Relaxed crystal structures

Gd3Ni2Pb (P-3m1), relaxed in r2SCAN:
{"group": "P-3m1", "cell": {"a": 4.854, "c": 7.041}, "sites": [["Gd", "1a", 0, 0, 0], ["Gd", "2d", "1/3", "2/3", 0.2954], ["Ni", "2d", "1/3", "2/3", 0.9169], ["Pb", "1b", 0, 0, 0.5]]}

Gd3Ni2Pb (Pnma), relaxed in r2SCAN:
{"group": "Pnma", "cell": {"a": 12.159, "b": 4.046, "c": 11.633}, "sites": [["Gd", "4c", 0.3928, 0.25, 0.4357], ["Gd", "4c", 0.0312, 0.25, 0.342], ["Gd", "4c", 0.2377, 0.25, 0.7062], ["Ni", "4c", 0.1234, 0.25, 0.1147], ["Ni", "4c", 0.4789, 0.25, 0.6719], ["Pb", "4c", 0.3163, 0.25, -0.0124]]}

Gd3Ni2Pb (Pmmn), relaxed in r2SCAN:
{"group": "Pmmn", "origin": 2, "cell": {"a": 4.285, "b": 9.108, "c": 7.649}, "sites": [["Gd", "2a", 0.25, 0.25, -0.0057], ["Gd", "4e", 0.25, 0.9735, 0.2952], ["Ni", "4e", 0.25, 0.9486, 0.9305], ["Pb", "2b", 0.25, 0.75, 0.6503]]}

Gd3Ni2Pb (Pnma), relaxed in r2SCAN:
{"group": "Pnma", "cell": {"a": 12.082, "b": 3.808, "c": 12.891}, "sites": [["Gd", "4c", 0.3663, 0.25, 0.4533], ["Gd", "4c", 0.0697, 0.25, 0.398], ["Gd", "4c", 0.2041, 0.25, 0.6798], ["Ni", "4c", 0.1478, 0.25, 0.1096], ["Ni", "4c", 0.3267, 0.25, 0.0229], ["Pb", "4c", 0.4778, 0.25, 0.693]]}

Gd3Ni2Pb (I4cm), relaxed in r2SCAN:
{"group": "I4cm", "cell": {"a": 7.499, "c": 29.476}, "sites": [["Pb", "4a", 0, 0, 0.002], ["Gd", "8c", 0.1637, 0.6637, 0.0566], ["Gd", "4a", 0, 0, 0.1234], ["Ni", "8c", 0.3775, 0.8775, 0.121], ["Gd", "8c", 0.1668, 0.6668, 0.1921], ["Pb", "4a", 0, 0, 0.2489], ["Ni", "8c", 0.3824, 0.8824, 0.2537], ["Gd", "8c", 0.1737, 0.6737, 0.3152], ["Pb", "4a", 0, 0, 0.3776], ["Ni", "8c", 0.3824, 0.8824, 0.3792], ["Gd", "8c", 0.171, 0.671, 0.4391]]}

Gd3Ni2Pb (Cmcm), relaxed in r2SCAN:
{"group": "Cmcm", "cell": {"a": 6.856, "b": 19.515, "c": 4.285}, "sites": [["Gd", "4c", 0, 0.2091, 0.25], ["Gd", "8g", 0.25, 0.4214, 0.25], ["Ni", "4c", 0, 0.0376, 0.25], ["Ni", "4c", 0, 0.5346, 0.25], ["Pb", "4c", 0, 0.6751, 0.25]]}

Gd3Ni2Pb (Pmmn), relaxed in r2SCAN:
{"group": "Pmmn", "origin": 2, "cell": {"a": 4.278, "b": 6.864, "c": 9.752}, "sites": [["Gd", "4e", 0.25, 1.0006, 0.1584], ["Gd", "2a", 0.25, 0.25, 0.5836], ["Ni", "2b", 0.25, 0.75, 0.9327], ["Ni", "2a", 0.25, 0.25, 0.9252], ["Pb", "2b", 0.25, 0.75, 0.6486]]}

Gd3Ni2Pb (P21/m), relaxed in r2SCAN:
{"group": "P2_1/m", "cell": {"a": 8.045, "b": 4.093, "c": 8.966, "beta": 102.93}, "sites": [["Gd", "2e", 0.0856, 0.25, 0.2672], ["Gd", "2e", 0.2715, 0.25, 0.9353], ["Gd", "2e", 0.6888, 0.25, 0.411], ["Ni", "2e", 0.0527, 0.25, 0.5722], ["Ni", "2e", 0.9174, 0.25, 0.9572], ["Pb", "2e", 0.5985, 0.25, 0.7659]]}
